Relaxed structures from a DFT study of an O vacancy holding one H in amorphous In-Zn oxide (In:Zn = 1:1)

They can include metastable forms and reference structures, such as a clean host or a free molecule. Learned potentials proposed many of the starting structures, and made any amorphous part.

A periodic cell (HIn36O89Zn36, charge +1), relaxed in HSE06:
162
Lattice="12.6765 0 0 0 12.6765 0 0 0 12.6765" pbc="T T T"
O 12.624 1.528 0.001
In 7.774 3.248 0.095
Zn 12.496 10.835 0.148
O 11.667 4.913 0.236
O 11.422 9.092 0.287
Zn 1.813 1.593 0.525
In 1.054 5.059 0.568
Zn 7.02 10.376 0.806
O 0.725 7.263 0.878
O 5.67 6.795 0.965
In 4.421 5.12 1.066
O 3.626 9.555 1.389
Zn 7.597 6.474 1.478
O 2.154 0.029 1.628
O 9.692 0.276 1.567
Zn 11.697 0.885 1.608
O 8.386 4.679 1.601
Zn 2.18 8.209 1.622
O 4.766 1.224 1.769
O 1.777 3.134 1.789
Zn 11.648 7.857 1.802
O 8.813 9.734 1.766
In 3.979 11.849 1.778
O 7.509 2.196 1.926
O 11.004 2.841 1.899
Zn 10.348 4.768 1.909
O 12.207 11.65 1.864
O 6.083 11.346 2.136
Zn 6.599 0.599 2.326
Zn 4.819 7.925 2.27
O 3.325 6.59 2.414
H 0.008 5.985 2.5
In 10.29 11.144 2.514
Zn 9.387 1.935 2.605
O 0.731 5.347 2.639
Zn 3.49 2.562 2.656
O 4.877 4.027 2.757
Zn 1.011 12.341 3.045
Zn 7.169 3.681 3.182
In 0.137 3.329 3.272
O 7.671 7.089 3.293
O 11.127 9.322 3.345
In 9.158 8.491 3.475
O 1.701 8.625 3.506
O 12.528 1.287 3.605
Zn 11.223 6.393 3.872
O 5.037 8.878 3.886
O 11.038 4.441 3.97
Zn 3.2 9.735 3.959
In 1.981 6.476 4.081
In 6.281 10.62 4.125
O 3.906 11.599 4.056
O 6.694 0.129 4.303
O 8.663 2.627 4.297
Zn 0.143 9.535 4.328
Zn 4.765 5.045 4.367
O 10.207 12.098 4.389
O 3.353 1.967 4.483
O 8.196 9.897 4.71
O 0.805 11.397 4.705
O 6.594 4.639 4.807
O 1.246 4.13 4.941
In 4.85 0.757 4.98
O 0.116 6.752 5.011
O 9.835 7.146 5.067
In 7.95 6.194 5.172
In 11.904 0.336 5.365
O 3.762 6.307 5.372
In 8.073 1.145 5.623
In 10.139 3.568 5.609
In 4.786 8.242 5.936
O 2.989 9.449 5.992
In 9.546 10.966 5.98
In 2.141 2.715 6.071
O 5.899 10.125 6.124
In 2.438 11.568 6.094
O 12.591 9.139 6.244
O 1.165 0.874 6.291
O 10.205 1.597 6.288
Zn 0.294 5.287 6.294
O 6.771 7.443 6.346
Zn 11.136 7.883 6.297
O 6.293 2.032 6.434
O 8.706 4.758 6.588
Zn 6.831 3.945 6.753
Zn 1.613 8.304 6.821
Zn 7.688 9.117 6.763
O 4.342 12.613 6.848
O 3.848 3.515 6.92
O 8.087 12.197 6.949
O 11.504 4.29 7.082
O 9.627 9.231 7.147
O 11.095 11.95 7.083
O 1.691 6.234 7.381
Zn 12.246 10.483 7.527
In 3.702 5.493 7.615
In 6.078 11.426 7.663
In 4.774 1.935 7.944
O 4.477 7.523 7.943
O 1.333 11.37 7.864
Zn 9.992 5.494 8.004
O 11.437 6.988 8.038
O 5.915 5.04 8.089
In 9.879 0.695 8.247
O 1.332 2.944 8.166
In 1.065 0.746 8.401
In 6.543 7.111 8.46
O 6.75 9.489 8.617
O 8.464 2.147 8.746
O 8.635 6.819 8.802
O 1.706 8.599 8.785
In 12.156 3.448 8.934
Zn 0.566 6.976 8.857
O 3.102 1.29 9.035
In 10.212 8.322 9.099
O 11.762 1.346 9.183
Zn 3.617 8.636 9.264
O 11.79 9.922 9.364
O 6.099 12.207 9.541
O 10.569 4.554 9.732
O 3.579 4.898 9.728
O 5.555 2.435 9.787
In 1.229 10.361 9.825
Zn 7.168 1.184 9.876
O 9.081 12.386 9.93
O 3.431 10.535 9.989
Zn 9.23 3.193 10.123
In 2.434 3.184 10.154
In 5.762 4.461 10.243
Zn 10.443 11.018 10.216
O 9.117 9.513 10.392
In 7.242 10.575 10.404
O 1.233 12.464 10.351
O 6.352 6.511 10.459
In 3.373 12.601 10.55
O 0.523 3.712 10.771
O 0.723 6.642 10.752
Zn 2.725 6.33 10.928
In 8.536 6.322 10.877
Zn 12.275 0.627 11.029
O 7.889 4.36 10.972
O 10.452 7.2 10.98
Zn 11.653 5.65 11.061
O 3.819 7.914 11.126
O 3.125 1.866 11.717
O 11.141 11.911 11.779
O 7.124 1.315 11.912
O 9.669 2.356 11.9
Zn 5.803 7.669 11.877
Zn 0.236 8.174 11.886
O 5.987 9.604 11.942
O 1.275 9.876 11.884
In 3.802 9.874 11.984
In 9.19 0.269 12.134
O 8.235 11.105 12.214
O 4.301 12.009 12.303
In 5.108 1.696 12.402
O 5.596 3.803 12.43
O 2.869 5.072 12.405
In 9.453 9.039 12.424
Zn 11.409 3.023 12.529
O 8.113 7.468 12.57

A periodic cell (HIn36O89Zn36, charge +1), relaxed in r2SCAN:
162
Lattice="12.6765 0 0 0 12.6765 0 0 0 12.6765" pbc="T T T"
O -0.001 1.545 0.012
In 7.809 3.243 0.054
O 11.497 9.193 0.088
Zn 12.569 10.948 0.132
O 11.704 4.954 0.31
Zn 1.829 1.689 0.582
Zn 7.034 10.312 0.76
In 1.044 5.332 0.91
O 5.591 6.752 0.943
O 0.908 7.459 0.905
In 4.414 4.991 1.056
O 8.54 4.816 1.251
Zn 7.523 6.455 1.412
O 3.758 9.587 1.361
O 2.181 0.088 1.647
O 9.478 0.277 1.613
Zn 11.641 0.958 1.577
Zn 1.977 8.937 1.645
O 8.901 9.654 1.741
O 4.826 1.185 1.787
Zn 10.344 4.593 1.795
Zn 12.2 8.547 1.787
H 0.742 9.987 1.836
In 4.016 11.845 1.779
O 12.097 11.79 1.842
O 7.482 2.277 1.925
O 10.984 2.752 1.891
O 1.783 3.235 1.887
O 6.168 11.323 2.091
Zn 4.651 7.854 2.238
Zn 6.717 0.557 2.272
In 10.215 11.169 2.477
Zn 9.331 1.968 2.635
Zn 3.48 2.488 2.675
O 3.525 6.244 2.684
O 4.93 3.867 2.767
O 0.366 5.564 2.858
Zn 0.982 12.395 3.019
O 7.757 7.023 3.221
In 0.111 3.386 3.286
Zn 6.863 3.477 3.318
O 11.227 9.184 3.295
In 9.201 8.46 3.467
O 1.807 8.521 3.636
O 12.551 1.334 3.658
O 10.855 4.416 3.875
O 5.039 8.782 3.87
O 4.018 11.525 4.013
Zn 11.579 6.179 4.098
In 1.95 6.396 4.102
Zn 3.249 9.709 4.071
In 6.265 10.568 4.083
Zn 4.695 5.238 4.165
O 6.726 0.097 4.277
O 8.542 2.61 4.317
Zn 0.233 9.549 4.363
O 10.265 11.995 4.389
O 3.285 1.842 4.473
O 8.216 9.864 4.668
O 0.851 11.402 4.665
O 6.485 4.701 4.795
O 9.986 7.061 4.909
In 4.867 0.722 4.96
O 1.211 4.144 4.993
In 7.988 6.153 5.105
O 0.256 6.81 5.335
In 11.901 0.328 5.37
O 3.731 6.281 5.49
In 10.061 3.537 5.584
In 8.044 1.097 5.661
In 4.781 8.17 5.946
In 9.541 10.911 5.99
In 2.142 2.683 6.063
O 2.98 9.442 6.072
O 5.912 10.065 6.1
In 2.42 11.561 6.139
O 12.528 9.2 6.234
O 1.145 0.854 6.313
O 10.183 1.562 6.259
O 6.809 7.388 6.324
Zn 11.136 7.859 6.293
O 6.249 2.01 6.403
Zn 0.367 5.208 6.482
O 8.649 4.75 6.572
Zn 6.713 3.959 6.68
Zn 1.533 8.227 6.76
Zn 7.668 9.081 6.759
O 4.319 12.571 6.843
O 3.836 3.448 6.953
O 11.43 4.283 7.039
O 8.077 12.138 6.978
O 9.616 9.136 7.109
O 11.071 11.929 7.096
In 3.718 5.446 7.634
O 1.707 6.127 7.55
Zn 12.215 10.475 7.571
In 6.016 11.351 7.674
O 1.287 11.377 7.883
In 4.765 1.874 7.97
Zn 9.941 5.482 7.991
O 11.44 6.961 8.043
O 4.503 7.499 7.971
O 5.889 4.995 8.098
In 9.843 0.632 8.244
O 1.268 2.973 8.173
In 1.02 0.757 8.419
In 6.552 7.076 8.465
O 6.76 9.464 8.608
O 8.446 2.116 8.705
O 1.676 8.589 8.735
O 8.633 6.785 8.818
In 12.057 3.43 8.899
Zn 0.562 6.964 8.903
O 3.047 1.306 9.038
In 10.214 8.283 9.106
O 11.707 1.322 9.181
Zn 3.585 8.607 9.228
O 11.791 9.902 9.397
O 6.078 12.204 9.532
O 10.519 4.587 9.739
O 5.535 2.355 9.834
O 3.557 4.867 9.796
In 1.247 10.361 9.801
Zn 7.172 1.157 9.865
O 3.456 10.549 9.917
O 9.036 12.34 9.945
Zn 9.235 3.149 10.085
In 2.337 3.201 10.198
In 5.725 4.413 10.244
O 9.14 9.511 10.35
Zn 10.464 11.012 10.259
In 7.286 10.589 10.382
O 1.202 12.467 10.372
O 6.332 6.467 10.468
In 3.343 12.621 10.553
O 0.353 3.65 10.772
O 0.717 6.641 10.792
O 7.848 4.283 10.879
In 8.511 6.248 10.908
Zn 12.264 0.677 11.034
Zn 2.727 6.309 11.003
O 10.412 7.172 11.038
Zn 11.663 5.651 11.111
O 3.802 7.908 11.095
O 3.095 1.897 11.745
Zn 0.337 8.222 11.834
O 11.146 11.965 11.79
O 7.172 1.287 11.913
O 9.764 2.366 11.859
Zn 5.797 7.656 11.866
O 5.995 9.6 11.891
O 1.38 9.938 11.875
In 3.839 9.884 11.919
In 9.18 0.275 12.143
O 8.289 11.051 12.225
Zn 11.587 3.097 12.328
O 4.336 12.046 12.282
In 5.119 1.638 12.386
O 5.592 3.755 12.416
In 9.498 8.966 12.371
O 2.754 5.083 12.502
O 8.018 7.519 12.527

A periodic cell (HIn36O89Zn36, charge +1), relaxed in HSE06:
162
Lattice="12.6765 0 0 0 12.6765 0 0 0 12.6765" pbc="T T T"
In 7.82 3.243 0.066
O 11.469 9.187 0.058
Zn 12.551 10.935 0.107
O 11.739 4.959 0.337
Zn 1.818 1.72 0.574
Zn 7.019 10.338 0.739
O 5.611 6.761 0.948
O 0.892 7.452 0.911
In 1.053 5.338 0.986
In 4.446 5.007 1.071
O 8.543 4.799 1.284
O 3.751 9.585 1.333
Zn 7.547 6.457 1.415
Zn 11.614 0.962 1.538
O 9.52 0.289 1.59
Zn 1.968 8.942 1.619
O 2.213 0.143 1.665
O 4.826 1.198 1.71
Zn 12.176 8.54 1.747
O 8.907 9.677 1.736
In 4.021 11.862 1.744
Zn 10.357 4.598 1.82
H 0.72 9.994 1.804
O 12.107 11.796 1.826
O 7.493 2.276 1.927
O 11.002 2.767 1.94
O 1.758 3.248 1.907
O 6.166 11.329 2.087
Zn 4.663 7.882 2.231
Zn 6.676 0.578 2.267
In 10.231 11.179 2.454
Zn 9.332 1.97 2.638
Zn 3.485 2.479 2.676
O 3.577 6.266 2.723
O 4.929 3.871 2.764
O 0.424 5.611 2.948
Zn 0.976 12.446 3.003
O 7.811 7.024 3.227
O 11.21 9.18 3.248
In 0.107 3.384 3.317
Zn 6.876 3.496 3.31
In 9.203 8.489 3.471
O 1.803 8.57 3.62
O 12.54 1.337 3.683
O 10.901 4.463 3.917
O 5.037 8.792 3.884
O 4.062 11.545 3.966
In 2.012 6.478 4.105
Zn 3.258 9.751 4.058
In 6.252 10.583 4.08
Zn 4.705 5.245 4.181
Zn 11.677 6.205 4.239
O 6.719 0.122 4.275
O 8.547 2.627 4.324
Zn 0.198 9.633 4.274
O 10.31 11.947 4.378
O 3.317 1.852 4.485
O 0.901 11.422 4.638
O 8.203 9.876 4.665
O 6.496 4.723 4.793
O 10.018 7.086 4.908
In 4.867 0.708 4.974
O 1.167 4.049 5.035
In 8.003 6.168 5.107
In 11.899 0.325 5.367
O 3.714 6.278 5.526
O 0.449 6.846 5.482
In 10.075 3.546 5.586
In 8.024 1.129 5.664
In 4.766 8.171 5.953
O 2.975 9.482 6.045
In 9.518 10.94 5.981
In 2.156 2.638 6.085
O 12.379 9.297 6.129
O 5.897 10.067 6.094
O 10.163 1.569 6.238
In 2.407 11.579 6.153
O 1.16 0.811 6.319
O 6.805 7.386 6.321
Zn 11.03 7.939 6.334
O 6.245 2.01 6.43
Zn 0.431 5.148 6.51
O 8.664 4.767 6.552
Zn 1.404 8.397 6.625
Zn 6.717 3.967 6.676
Zn 7.645 9.084 6.761
O 4.319 12.553 6.834
O 8.057 12.154 6.944
O 3.827 3.401 7.003
O 11.43 4.276 7.054
O 9.576 9.193 7.139
O 11.044 11.965 7.085
Zn 12.154 10.493 7.568
In 3.718 5.404 7.676
In 6.027 11.346 7.659
O 1.674 5.701 7.846
O 1.253 11.341 7.871
In 4.769 1.841 7.998
Zn 9.966 5.479 7.999
O 11.422 6.997 8.026
O 4.498 7.471 7.957
O 5.886 4.985 8.107
In 9.848 0.667 8.237
O 1.266 2.847 8.192
In 1.005 0.713 8.424
In 6.547 7.057 8.453
O 1.653 8.555 8.591
O 6.74 9.453 8.602
O 8.465 2.133 8.723
O 8.629 6.782 8.816
Zn 0.58 6.923 8.848
In 12.093 3.433 8.896
O 3.064 1.231 9.047
In 10.206 8.27 9.134
O 11.699 1.331 9.175
Zn 3.548 8.574 9.198
O 11.777 9.89 9.385
O 6.125 12.179 9.506
O 10.557 4.577 9.743
O 5.549 2.342 9.848
In 1.233 10.306 9.762
Zn 7.195 1.142 9.863
O 3.609 4.808 9.866
O 3.413 10.519 9.904
O 9.058 12.36 9.928
In 2.346 3.167 10.14
Zn 9.255 3.162 10.11
In 5.747 4.401 10.254
Zn 10.449 11.009 10.256
O 9.13 9.506 10.355
In 7.273 10.565 10.369
O 1.159 12.423 10.356
O 6.343 6.462 10.455
In 3.261 12.588 10.593
O 0.388 3.638 10.757
O 0.715 6.66 10.767
O 7.863 4.295 10.905
In 8.505 6.256 10.9
Zn 12.242 0.678 11.022
Zn 2.706 6.263 11.015
O 10.4 7.156 11.032
Zn 11.686 5.659 11.119
O 3.782 7.889 11.065
O 3.09 1.889 11.726
Zn 0.328 8.208 11.832
O 1.358 9.918 11.831
O 11.128 11.967 11.784
O 7.174 1.299 11.915
O 9.77 2.368 11.884
Zn 5.786 7.638 11.853
O 5.992 9.583 11.874
In 3.84 9.854 11.89
In 9.175 0.278 12.128
O 8.271 11.064 12.197
In 5.119 1.675 12.327
Zn 11.609 3.118 12.326
O 4.298 11.993 12.261
O 5.607 3.768 12.421
In 9.475 8.978 12.374
O 8.036 7.511 12.526
O 2.762 5.144 12.591
O 12.668 1.549 12.673
